Relaxed structures: P-6m2 WC(10-10) on Pnma SrHfO3(010)

4 cells of WC(10-10) on 1 of SrHfO3(010), with [0001] along [001]; the film is strained by +1.7% and −0.5% in the plane and −0.3% along its normal. The learned potential PET-MAD placed the film on the substrate, for up to three pairs of terminations. DFT then relaxed up to 6 Å on each side of the interface, with the rest of the substrate held and the rest of the film rigid, and the same atoms of each slab alone.

The strained slab of P-6m2 WC(10-10) alone (20 C and 20 W atoms), relaxed in r2SCAN+rVV10:
40
Lattice="5.7614 0 0 0 5.779 0 0 0 24" pbc="T T F"
C 2.871 0.006 6.713
C 5.752 0.006 6.714
C 2.871 2.896 6.714
C 5.752 2.895 6.714
W 1.431 1.451 7.304
W 4.311 1.451 7.304
W 1.431 4.34 7.304
W 4.311 4.34 7.304
C 2.871 1.451 9.017
C 5.752 1.451 9.017
C 2.871 4.34 9.017
C 5.752 4.34 9.017
W 1.43 0.006 9.837
W 4.311 0.006 9.837
W 1.43 2.896 9.837
W 4.311 2.896 9.837
C 2.871 0.006 11.513
C 5.751 0.006 11.513
C 2.871 2.896 11.513
C 5.751 2.896 11.513
W 1.43 1.451 12.349
W 4.311 1.451 12.349
W 1.43 4.34 12.349
W 4.311 4.34 12.349
C 2.865 1.45 14.014
C 5.746 1.45 14.014
C 2.865 4.34 14.014
C 5.746 4.34 14.014
W 1.429 0.006 14.869
W 4.31 0.006 14.869
W 1.429 2.896 14.869
W 4.31 2.896 14.869
C 2.867 0.006 16.571
C 5.748 0.006 16.571
C 2.867 2.895 16.571
C 5.748 2.895 16.571
W 1.428 1.45 17.289
W 4.309 1.45 17.289
W 1.428 4.34 17.289
W 4.309 4.34 17.289

The interface (20 C, 10 Hf, 30 O, 10 Sr and 20 W atoms), relaxed in r2SCAN+rVV10:
90
Lattice="5.7614 0 0 0 5.779 0 0 0 44.8" pbc="T T F"
O 4.234 1.351 6.531
O 4.414 4.239 6.524
Hf 5.706 0.008 6.78
Hf 2.937 2.899 6.78
O 1.383 1.493 6.961
O 1.503 4.384 6.962
Sr 2.836 0.076 8.594
Sr 0.044 2.965 8.59
O 3.25 2.837 8.719
O 5.396 5.722 8.719
O 1.238 1.646 10.46
O 1.643 4.537 10.463
Hf 2.87 2.878 10.765
Hf 0.008 5.767 10.766
O 4.139 1.263 11.043
O 4.503 4.152 11.043
O 0.393 0.079 12.789
Sr 5.731 2.748 12.789
O 2.488 2.969 12.789
Sr 2.91 5.638 12.789
O 4.139 1.263 14.534
O 4.503 4.152 14.534
Hf 0 0 14.825
Hf 2.881 2.889 14.825
O 1.258 1.627 15.117
O 1.622 4.516 15.117
Sr 2.851 0.141 16.862
O 3.273 2.81 16.862
Sr 0.03 3.031 16.862
O 5.369 5.7 16.862
O 1.258 1.627 18.607
O 1.622 4.516 18.607
Hf 0 0 18.898
Hf 2.881 2.889 18.898
O 4.139 1.263 19.19
O 4.503 4.152 19.19
O 0.37 0.073 20.935
Sr 5.742 2.743 20.919
O 2.512 2.962 20.935
Sr 2.901 5.633 20.919
O 4.087 1.204 22.744
O 4.556 4.093 22.744
Hf 0.017 0.009 23.003
Hf 2.865 2.899 23.003
O 1.187 1.694 23.186
O 1.695 4.584 23.185
Sr 2.957 0.175 24.841
Sr 5.685 3.064 24.84
O 3.156 2.743 25.028
O 5.488 5.632 25.028
C 1.446 1.179 27.414
C 4.317 1.18 27.449
C 1.441 4.069 27.415
C 4.332 4.069 27.45
W 2.886 2.627 27.973
W 0.002 5.518 27.973
W 0.01 2.62 28.08
W 2.878 5.509 28.08
C 1.449 2.622 29.746
C 1.439 5.511 29.746
C 4.322 2.622 29.75
C 4.327 5.511 29.75
W 0.004 1.174 30.568
W 2.884 1.179 30.568
W 0.004 4.068 30.568
W 2.884 4.063 30.568
C 1.444 1.175 32.245
C 4.324 1.175 32.245
C 1.444 4.065 32.245
C 4.324 4.065 32.245
W 0.003 2.62 33.081
W 2.884 2.62 33.081
W 0.003 5.509 33.081
W 2.884 5.509 33.081
C 1.438 2.619 34.746
C 4.319 2.619 34.746
C 1.438 5.509 34.746
C 4.319 5.509 34.746
W 0.002 1.175 35.601
W 2.883 1.175 35.601
W 0.002 4.064 35.601
W 2.883 4.064 35.601
C 1.44 1.175 37.303
C 4.321 1.175 37.303
C 1.44 4.064 37.303
C 4.321 4.064 37.303
W 0.001 2.619 38.021
W 2.882 2.619 38.021
W 0.001 5.509 38.021
W 2.882 5.509 38.021
